Relaxed structures from a DFT study of N on C's site at the Si core of the Lomer edge dislocation in SiC (F-43m)

They can include metastable forms and reference structures, such as a clean host or a free molecule. Learned potentials proposed many of the starting structures, and made any amorphous part.

The defect in the dipole's cell (C279NSi280, charge -1), relaxed in r2SCAN:
560
Lattice="15.3561 -15.482 -1.5404 15.3562 15.482 1.5401 0 0 12.3218" pbc="T T T"
Si 15.316 -13.819 0
C 13.918 -12.652 0
C 16.973 -12.725 0.001
Si 15.751 -9.397 0.001
Si 18.833 -9.443 0.001
Si 12.739 -9.32 0
Si 9.729 -9.211 0
C 20.433 -8.354 0.001
C 14.277 -8.265 0
C 17.316 -8.307 0.001
C 8.186 -8.197 0
C 11.268 -8.207 0
Si 6.649 -5.172 0
Si 9.728 -5.159 0.002
Si 12.74 -5.071 0
Si 15.737 -4.989 0.001
Si 18.824 -4.951 0.002
Si 21.965 -4.886 0.001
Si 25.117 -4.884 0
C 8.175 -4.164 0.007
C 11.194 -4.057 0
C 5.194 -4.046 0.008
C 14.165 -3.907 0.001
C 17.217 -3.861 0.001
C 20.341 -3.793 0.001
C 26.747 -3.79 -0.001
C 23.543 -3.694 0
Si 7.054 -1.03 -0.015
Si 9.348 -1.04 -0.003
Si 4.178 -0.671 -0.007
Si 12.206 -0.675 -0.002
Si 1.126 -0.58 -0.002
Si 15.253 -0.583 0
Si 18.355 -0.52 0.001
Si 28.733 -0.516 -0.001
Si 21.548 -0.372 0.001
Si 25.534 -0.369 0
C 15.07 -14.905 1.54
Si 14.076 -11.563 1.541
Si 17.127 -11.629 1.541
C 18.763 -10.564 1.542
C 15.666 -10.49 1.541
C 12.676 -10.374 1.54
Si 8.188 -7.191 1.54
Si 11.274 -7.187 1.54
Si 14.291 -7.195 1.541
Si 17.329 -7.192 1.542
Si 20.436 -7.201 1.541
Si 23.542 -7.205 1.54
C 6.641 -6.18 1.54
C 9.73 -6.174 1.54
C 12.777 -6.118 1.54
C 15.789 -6.084 1.541
C 18.869 -6.077 1.542
C 21.989 -6.038 1.541
Si 8.203 -3.185 1.54
Si 5.25 -3.023 1.54
Si 11.129 -3.019 1.54
Si 14.044 -2.821 1.541
Si 17.098 -2.758 1.542
Si 20.255 -2.667 1.542
Si 26.83 -2.667 1.54
Si 23.539 -2.538 1.541
N 6.783 -2.071 1.54
C 9.587 -2.051 1.539
C 3.97 -1.751 1.541
C 12.439 -1.757 1.54
C 15.465 -1.67 1.541
C 18.563 -1.614 1.541
C 28.533 -1.61 1.54
C 21.774 -1.482 1.541
C 25.316 -1.48 1.54
Si 6.247 1.446 1.541
Si 10.139 1.44 1.539
Si 3.053 1.601 1.541
Si 13.325 1.599 1.539
Si 16.413 1.661 1.54
Si 19.432 1.756 1.541
Si 27.65 1.757 1.54
Si 22.251 2.082 1.541
Si 24.83 2.082 1.54
C 8.18 2.409 1.54
C 4.786 2.651 1.542
C 11.591 2.656 1.537
C 14.759 2.76 1.539
C 17.812 2.831 1.539
C 20.698 3.047 1.541
C 26.385 3.047 1.54
C 23.542 3.32 1.54
Si 6.623 5.946 1.541
Si 9.749 5.944 1.54
Si 12.897 6.038 1.539
Si 15.978 6.084 1.539
Si 18.989 6.159 1.54
Si 22 6.269 1.54
C 8.187 7.11 1.54
C 11.296 7.13 1.539
C 14.415 7.179 1.539
C 17.454 7.219 1.54
C 20.459 7.273 1.54
Si 18.997 10.412 1.544
Si 12.906 10.532 1.539
Si 15.996 10.493 1.54
C 14.518 11.624 1.54
C 17.573 11.579 1.54
Si 15.316 -13.819 3.081
C 13.917 -12.652 3.081
C 16.972 -12.725 3.081
Si 15.751 -9.397 3.081
Si 18.833 -9.444 3.082
Si 12.739 -9.32 3.08
Si 9.729 -9.211 3.081
C 20.433 -8.354 3.081
C 14.277 -8.265 3.081
C 17.316 -8.307 3.082
C 8.186 -8.197 3.081
C 11.268 -8.207 3.08
Si 6.649 -5.172 3.08
Si 9.728 -5.159 3.078
Si 12.74 -5.071 3.08
Si 15.738 -4.99 3.082
Si 18.824 -4.952 3.082
Si 21.965 -4.886 3.082
Si 25.117 -4.884 3.08
C 8.175 -4.164 3.073
C 11.194 -4.057 3.08
C 5.194 -4.046 3.073
C 14.165 -3.907 3.081
C 17.217 -3.861 3.082
C 20.341 -3.793 3.082
C 26.747 -3.79 3.08
C 23.543 -3.694 3.081
Si 7.054 -1.03 3.094
Si 9.35 -1.042 3.081
Si 4.177 -0.671 3.089
Si 12.205 -0.675 3.082
Si 1.127 -0.58 3.082
Si 15.253 -0.583 3.082
Si 18.355 -0.52 3.082
Si 28.732 -0.516 3.08
Si 21.549 -0.372 3.082
Si 25.534 -0.369 3.081
C 5.902 0.356 3.065
C 10.471 0.377 3.077
C 2.802 0.515 3.081
C 13.576 0.517 3.079
C 16.664 0.577 3.08
C 19.759 0.673 3.08
C 27.329 0.674 3.081
C 22.722 1.066 3.081
C 24.361 1.067 3.081
Si 8.185 3.587 3.081
Si 4.912 3.765 3.081
Si 11.464 3.765 3.078
Si 14.603 3.852 3.079
Si 17.652 3.915 3.08
Si 20.604 4.095 3.081
Si 26.478 4.097 3.08
Si 23.541 4.283 3.081
C 6.596 4.783 3.081
C 9.775 4.782 3.079
C 12.967 4.923 3.078
C 16.064 4.995 3.079
C 19.051 5.107 3.081
C 22.011 5.267 3.081
C 25.072 5.268 3.08
Si 11.292 8.281 3.079
Si 14.401 8.29 3.079
Si 17.441 8.285 3.08
Si 20.456 8.288 3.081
C 9.742 9.446 3.08
C 12.863 9.408 3.079
C 15.944 9.402 3.08
C 18.957 9.366 3.08
Si 14.637 12.724 3.08
Si 17.697 12.658 3.08
C 16.282 13.815 3.08
C 15.067 -14.904 4.621
Si 14.075 -11.563 4.621
Si 17.127 -11.63 4.622
C 18.763 -10.566 4.621
C 15.665 -10.49 4.621
C 12.676 -10.374 4.621
Si 8.188 -7.187 4.621
Si 11.273 -7.185 4.619
Si 14.291 -7.195 4.621
Si 17.329 -7.192 4.622
Si 20.436 -7.201 4.622
Si 23.542 -7.205 4.621
C 6.641 -6.176 4.62
C 9.729 -6.171 4.617
C 12.777 -6.117 4.62
C 15.79 -6.084 4.622
C 18.869 -6.077 4.622
C 21.989 -6.038 4.621
Si 8.192 -3.175 4.625
Si 5.245 -3.014 4.626
Si 11.131 -3.014 4.622
Si 14.048 -2.821 4.622
Si 17.099 -2.758 4.622
Si 20.255 -2.667 4.622
Si 26.828 -2.667 4.62
Si 23.538 -2.537 4.621
C 6.77 -2.052 4.604
C 9.602 -2.048 4.619
C 3.929 -1.758 4.622
C 12.448 -1.758 4.621
C 15.469 -1.671 4.621
C 18.564 -1.614 4.622
C 28.528 -1.61 4.62
C 21.774 -1.482 4.622
C 25.315 -1.481 4.621
Si 6.249 1.435 4.623
Si 10.141 1.437 4.622
Si 3.051 1.599 4.622
Si 13.327 1.599 4.62
Si 16.414 1.661 4.621
Si 19.433 1.756 4.621
Si 27.65 1.757 4.621
Si 22.251 2.082 4.622
Si 24.83 2.082 4.621
C 8.183 2.407 4.619
C 4.788 2.647 4.617
C 11.592 2.656 4.617
C 14.76 2.76 4.619
C 17.812 2.831 4.62
C 20.698 3.047 4.622
C 26.385 3.047 4.62
C 23.542 3.32 4.621
Si 6.623 5.945 4.622
Si 9.749 5.944 4.62
Si 12.897 6.038 4.619
Si 15.978 6.084 4.619
Si 18.989 6.159 4.621
Si 22 6.269 4.621
C 8.187 7.11 4.62
C 11.296 7.129 4.619
C 14.415 7.179 4.619
C 17.454 7.219 4.62
C 20.459 7.273 4.621
Si 18.997 10.412 4.617
Si 12.906 10.532 4.62
Si 15.996 10.493 4.62
C 14.518 11.624 4.62
C 17.573 11.579 4.62
Si 15.315 -13.819 6.161
C 13.916 -12.651 6.162
C 16.97 -12.725 6.162
Si 15.751 -9.397 6.162
Si 18.834 -9.445 6.162
Si 12.739 -9.319 6.16
Si 9.729 -9.209 6.161
C 20.433 -8.355 6.162
C 14.277 -8.265 6.161
C 17.317 -8.308 6.162
C 8.186 -8.195 6.161
C 11.268 -8.205 6.16
Si 6.648 -5.163 6.162
Si 9.729 -5.16 6.161
Si 12.74 -5.07 6.161
Si 15.738 -4.99 6.162
Si 18.825 -4.952 6.163
Si 21.965 -4.886 6.162
Si 25.116 -4.884 6.161
C 8.186 -4.175 6.16
C 5.179 -4.058 6.16
C 11.197 -4.058 6.16
C 14.167 -3.907 6.161
C 17.218 -3.862 6.162
C 20.341 -3.793 6.162
C 26.746 -3.79 6.16
C 23.542 -3.694 6.161
Si 7.042 -1.034 6.16
Si 9.342 -1.034 6.162
Si 4.176 -0.673 6.164
Si 12.206 -0.674 6.162
Si 1.123 -0.581 6.162
Si 15.254 -0.583 6.162
Si 18.356 -0.52 6.162
Si 28.731 -0.516 6.161
Si 21.548 -0.372 6.162
Si 25.533 -0.369 6.161
C 5.898 0.374 6.161
C 10.48 0.377 6.159
C 2.799 0.516 6.162
C 13.58 0.517 6.159
C 16.666 0.577 6.161
C 19.76 0.673 6.161
C 27.327 0.675 6.161
C 22.722 1.067 6.162
C 24.361 1.067 6.161
Si 8.186 3.585 6.161
Si 4.913 3.762 6.162
Si 11.465 3.765 6.159
Si 14.604 3.852 6.159
Si 17.652 3.915 6.16
Si 20.605 4.095 6.162
Si 26.478 4.097 6.161
Si 23.541 4.284 6.162
C 6.596 4.781 6.161
C 9.776 4.781 6.159
C 12.968 4.923 6.158
C 16.064 4.995 6.159
C 19.051 5.108 6.161
C 22.011 5.268 6.162
C 25.072 5.268 6.161
Si 11.292 8.28 6.16
Si 14.401 8.29 6.159
Si 17.442 8.287 6.159
Si 20.457 8.292 6.161
C 9.742 9.446 6.16
C 12.863 9.408 6.16
C 15.944 9.402 6.16
C 18.958 9.37 6.157
Si 14.632 12.724 6.161
Si 17.686 12.662 6.163
C 16.267 13.813 6.161
C 15.067 -14.905 7.702
Si 14.075 -11.563 7.702
Si 17.127 -11.63 7.702
C 18.763 -10.565 7.704
C 15.665 -10.49 7.702
C 12.676 -10.373 7.701
Si 8.188 -7.185 7.701
Si 11.274 -7.186 7.701
Si 14.291 -7.195 7.702
Si 17.33 -7.192 7.703
Si 20.436 -7.201 7.702
Si 23.542 -7.205 7.701
C 6.64 -6.175 7.701
C 9.733 -6.174 7.701
C 12.778 -6.118 7.701
C 15.79 -6.084 7.702
C 18.869 -6.077 7.702
C 21.989 -6.038 7.702
Si 8.19 -3.173 7.701
Si 5.248 -3.015 7.701
Si 11.131 -3.014 7.701
Si 14.048 -2.82 7.702
Si 17.1 -2.758 7.703
Si 20.255 -2.667 7.703
Si 26.827 -2.667 7.7
Si 23.538 -2.537 7.702
C 6.771 -2.051 7.701
C 9.605 -2.049 7.701
C 3.929 -1.758 7.702
C 12.45 -1.758 7.701
C 15.47 -1.671 7.702
C 18.564 -1.614 7.702
C 28.527 -1.611 7.701
C 21.774 -1.482 7.702
C 25.314 -1.481 7.701
Si 6.241 1.439 7.702
Si 10.144 1.437 7.7
Si 3.05 1.6 7.702
Si 13.328 1.599 7.7
Si 16.414 1.661 7.701
Si 19.433 1.756 7.702
Si 27.649 1.758 7.701
Si 22.251 2.082 7.702
Si 24.83 2.082 7.701
C 8.184 2.409 7.701
C 4.782 2.652 7.703
C 11.595 2.657 7.698
C 14.761 2.76 7.7
C 17.813 2.831 7.7
C 20.699 3.047 7.702
C 26.385 3.047 7.701
C 23.542 3.32 7.702
Si 6.622 5.944 7.702
Si 9.75 5.943 7.7
Si 12.897 6.038 7.699
Si 15.978 6.085 7.699
Si 18.989 6.16 7.701
Si 22 6.271 7.702
C 8.187 7.109 7.701
C 11.296 7.129 7.7
C 14.415 7.179 7.699
C 17.454 7.221 7.7
C 20.46 7.275 7.701
Si 18.993 10.411 7.702
Si 12.905 10.532 7.7
Si 15.994 10.493 7.701
C 14.514 11.623 7.701
C 17.566 11.577 7.701
Si 15.316 -13.819 9.241
C 13.917 -12.651 9.242
C 16.972 -12.725 9.243
Si 15.751 -9.397 9.242
Si 18.833 -9.443 9.243
Si 12.738 -9.319 9.242
Si 9.729 -9.209 9.242
C 20.433 -8.354 9.242
C 14.277 -8.265 9.242
C 17.316 -8.307 9.243
C 8.186 -8.195 9.242
C 11.268 -8.205 9.242
Si 6.648 -5.163 9.241
Si 9.729 -5.16 9.241
Si 12.74 -5.07 9.241
Si 15.738 -4.99 9.242
Si 18.825 -4.952 9.243
Si 21.965 -4.886 9.242
Si 25.116 -4.884 9.241
C 8.186 -4.176 9.242
C 5.179 -4.058 9.243
C 11.197 -4.057 9.241
C 14.167 -3.907 9.242
C 17.218 -3.862 9.242
C 20.341 -3.793 9.243
C 26.745 -3.79 9.241
C 23.542 -3.694 9.242
Si 7.042 -1.034 9.241
Si 9.342 -1.034 9.238
Si 4.176 -0.673 9.239
Si 12.205 -0.674 9.24
Si 1.124 -0.581 9.241
Si 15.255 -0.583 9.242
Si 18.356 -0.52 9.242
Si 28.73 -0.516 9.241
Si 21.549 -0.372 9.242
Si 25.534 -0.369 9.241
C 5.898 0.375 9.244
C 10.48 0.377 9.24
C 2.799 0.515 9.243
C 13.579 0.517 9.24
C 16.666 0.577 9.241
C 19.76 0.673 9.241
C 27.327 0.674 9.242
C 22.722 1.066 9.242
C 24.361 1.067 9.241
Si 8.186 3.585 9.24
Si 4.913 3.762 9.244
Si 11.465 3.765 9.239
Si 14.604 3.853 9.24
Si 17.652 3.916 9.241
Si 20.605 4.096 9.242
Si 26.478 4.098 9.241
Si 23.541 4.284 9.242
C 6.596 4.782 9.242
C 9.776 4.781 9.24
C 12.968 4.923 9.239
C 16.065 4.996 9.24
C 19.051 5.108 9.242
C 22.011 5.269 9.242
C 25.072 5.269 9.241
Si 11.291 8.28 9.24
Si 14.4 8.29 9.24
Si 17.44 8.286 9.241
Si 20.456 8.294 9.242
C 9.741 9.446 9.241
C 12.861 9.408 9.24
C 15.942 9.401 9.24
C 18.953 9.366 9.241
Si 14.631 12.724 9.241
Si 17.687 12.662 9.241
C 16.266 13.813 9.241
C 15.069 -14.905 10.782
Si 14.076 -11.563 10.782
Si 17.127 -11.629 10.783
C 18.763 -10.564 10.784
C 15.665 -10.49 10.783
C 12.676 -10.374 10.782
Si 8.187 -7.187 10.782
Si 11.273 -7.185 10.783
Si 14.29 -7.195 10.782
Si 17.329 -7.192 10.783
Si 20.436 -7.201 10.783
Si 23.542 -7.204 10.781
C 6.641 -6.176 10.782
C 9.729 -6.171 10.784
C 12.777 -6.117 10.782
C 15.789 -6.084 10.783
C 18.869 -6.077 10.783
C 21.989 -6.038 10.782
Si 8.192 -3.175 10.777
Si 5.244 -3.015 10.776
Si 11.131 -3.014 10.78
Si 14.048 -2.821 10.782
Si 17.099 -2.758 10.783
Si 20.255 -2.667 10.783
Si 26.828 -2.667 10.781
Si 23.538 -2.537 10.782
C 6.77 -2.053 10.797
C 9.602 -2.048 10.782
C 3.929 -1.758 10.781
C 12.448 -1.758 10.781
C 15.469 -1.671 10.782
C 18.564 -1.614 10.783
C 28.527 -1.611 10.781
C 21.774 -1.482 10.783
C 25.314 -1.481 10.782
Si 6.25 1.435 10.781
Si 10.14 1.437 10.778
Si 3.051 1.599 10.782
Si 13.327 1.599 10.779
Si 16.414 1.661 10.781
Si 19.433 1.756 10.782
Si 27.65 1.757 10.781
Si 22.251 2.082 10.782
Si 24.83 2.082 10.781
C 8.183 2.407 10.782
C 4.788 2.647 10.789
C 11.592 2.656 10.779
C 14.76 2.76 10.78
C 17.812 2.831 10.781
C 20.698 3.047 10.782
C 26.385 3.047 10.781
C 23.542 3.32 10.782
Si 6.623 5.946 10.782
Si 9.749 5.944 10.78
Si 12.897 6.038 10.78
Si 15.978 6.085 10.781
Si 18.989 6.16 10.782
Si 22 6.271 10.782
C 8.187 7.11 10.781
C 11.296 7.129 10.781
C 14.415 7.179 10.78
C 17.454 7.221 10.782
C 20.459 7.275 10.782
Si 18.993 10.411 10.781
Si 12.904 10.532 10.781
Si 15.994 10.493 10.781
C 14.514 11.623 10.781
C 17.566 11.576 10.781
C 5.902 0.356 12.34
C 10.471 0.377 12.322
C 2.802 0.515 12.324
C 13.576 0.517 12.32
C 16.664 0.577 12.321
C 19.759 0.673 12.322
C 27.329 0.674 12.322
C 22.722 1.067 12.322
C 24.361 1.067 12.322
Si 8.185 3.588 12.32
Si 4.913 3.765 12.324
Si 11.464 3.766 12.319
Si 14.603 3.852 12.32
Si 17.652 3.915 12.321
Si 20.604 4.095 12.322
Si 26.478 4.098 12.321
Si 23.541 4.284 12.322
C 6.596 4.783 12.323
C 9.775 4.782 12.321
C 12.967 4.923 12.32
C 16.064 4.995 12.321
C 19.051 5.108 12.322
C 22.011 5.268 12.322
C 25.072 5.268 12.321
Si 11.292 8.281 12.321
Si 14.401 8.29 12.321
Si 17.442 8.287 12.323
Si 20.457 8.292 12.322
C 9.742 9.446 12.321
C 12.862 9.408 12.321
C 15.944 9.402 12.322
C 18.958 9.37 12.325
Si 14.632 12.724 12.321
Si 17.686 12.662 12.319
C 16.266 13.813 12.322
